Relaxed surfaces of Mn2AlAgTe4 (P-4m2)

Miller indices refer to the conventional cell with roughly a = 4.3 Å, c = 12.3 Å. A slab's termination, or an adsorbate's site, needn't be the most stable one. Unless it was free, the lattice is the bulk crystal's, which may come from another functional.

A (001) slab (1 Ag, 1 Al, 2 Mn and 4 Te atoms), relaxed in r2SCAN+rVV10 with the first 2 atoms held:
8
Lattice="4.3052 0 0 0 4.3052 0 0 0 23.9457" pbc="T T F"
Te 0 2.153 10.508
Te 2.153 0 13.264
Te 2.153 0 7.198
Mn 0 0 8.853
Mn 2.153 2.153 8.853
Ag 0 0 14.998
Al 2.153 2.153 15.008
Te 0 2.153 16.747

A (114) slab (5 Ag, 5 Al, 10 Mn and 20 Te atoms), relaxed in r2SCAN+rVV10 with the first 8 atoms held:
40
Lattice="6.0885 0 0 0 17.3086 0 0 0 23.3401" pbc="T T F"
Te 4.566 15.088 11.527
Te 4.566 6.495 11.588
Ag 0 0.088 11.67
Al 3.044 0.088 11.67
Mn 0 8.742 11.67
Mn 3.044 8.742 11.67
Te 4.566 2.396 11.813
Te 4.566 10.988 11.752
Te 3.959 6.73 6.867
Te 4.574 15.333 7.007
Te 4.955 2.35 7.188
Te 4.567 10.911 7.241
Mn 5.961 13.248 7.544
Mn 3.174 13.255 7.539
Al 3.632 4.501 7.895
Ag 5.989 6.068 8.453
Ag 3.33 1.936 9.366
Te 1.503 8.626 9.411
Te 1.556 17.176 9.356
Al 0.113 2.177 9.536
Mn 3.044 10.873 9.48
Mn 6.08 10.878 9.493
Te 1.525 13.128 9.645
Te 1.626 4.408 9.723
Te 1.626 13.076 13.617
Te 1.525 4.356 13.695
Mn 6.08 6.605 13.847
Al 0.113 15.307 13.804
Mn 3.044 6.61 13.86
Te 1.503 8.858 13.929
Te 1.556 0.308 13.984
Ag 3.33 15.547 13.974
Ag 5.989 11.416 14.887
Al 3.632 12.983 15.445
Mn 3.174 4.229 15.801
Mn 5.961 4.235 15.796
Te 4.567 6.573 16.099
Te 4.955 15.134 16.152
Te 4.574 2.151 16.333
Te 3.959 10.754 16.474

A (103) slab (4 Ag, 4 Al, 8 Mn and 16 Te atoms, net moment 0.2 μB), relaxed in r2SCAN+rVV10 with the first 12 atoms held:
32
Lattice="4.3052 0 0 0 17.836 0 0 0 26.2765" pbc="T T F"
Te 2.153 15.859 11.367
Ag 0 4.242 11.654
Mn 2.153 13.16 11.654
Te 0 1.482 11.878
Te 2.153 5.442 12.914
Al 2.153 2.683 13.138
Mn 0 11.601 13.138
Te 0 8.901 13.425
Te 2.153 12.742 14.336
Ag 0 1.124 14.623
Mn 2.153 10.042 14.623
Te 0 16.201 14.847
Mn 0 0.018 7.465
Te 0 15.173 7.486
Te 2.153 1.216 8.327
Mn 2.153 16.363 8.686
Te 0 4.701 8.878
Ag 0 7.414 9.112
Te 2.153 8.605 10.147
Al 2.153 5.936 10.185
Mn 0 14.724 10.171
Te 0 12.028 10.453
Te 2.153 2.378 15.881
Al 2.153 17.519 15.947
Mn 0 8.49 16.12
Te 0 5.801 16.562
Te 2.153 9.69 17.332
Mn 2.153 7.017 17.392
Ag 0 15.726 17.538
Te 2.153 17.236 18.695
Te 0 13.142 18.827
Al 2.153 14.622 18.871

A (102) slab (4 Ag, 4 Al, 8 Mn and 16 Te atoms, net moment 0.2 μB), relaxed in r2SCAN+rVV10 with the first 12 atoms held:
32
Lattice="4.3052 0 0 0 15.0149 0 0 0 28.7412" pbc="T T F"
Al 2.153 1.335 11.725
Mn 2.153 8.843 11.725
Ag 0 0.101 13.489
Mn 0 7.608 13.489
Te 0 5.019 14.304
Te 0 12.455 14.254
Te 2.153 8.964 14.437
Te 2.153 1.527 14.487
Mn 2.153 6.374 15.252
Al 2.153 13.882 15.252
Mn 0 5.14 17.016
Ag 0 12.647 17.016
Te 0 10.132 7.187
Te 0 4.146 7.303
Mn 2.153 11.16 8.254
Al 2.153 4.39 8.773
Ag 0 2.788 9.869
Mn 0 10.104 9.893
Te 0 0.092 10.572
Te 0 7.506 10.744
Te 2.153 11.448 10.92
Te 2.153 4.027 11.331
Te 0 2.534 17.655
Te 2.153 14.256 17.869
Te 2.153 6.457 17.976
Te 0 10.194 18.367
Mn 2.153 3.809 18.777
Al 2.153 11.83 19.112
Mn 0 2.43 20.343
Ag 0 11.457 20.818
Te 2.153 3.454 21.441
Te 2.153 12.877 21.565
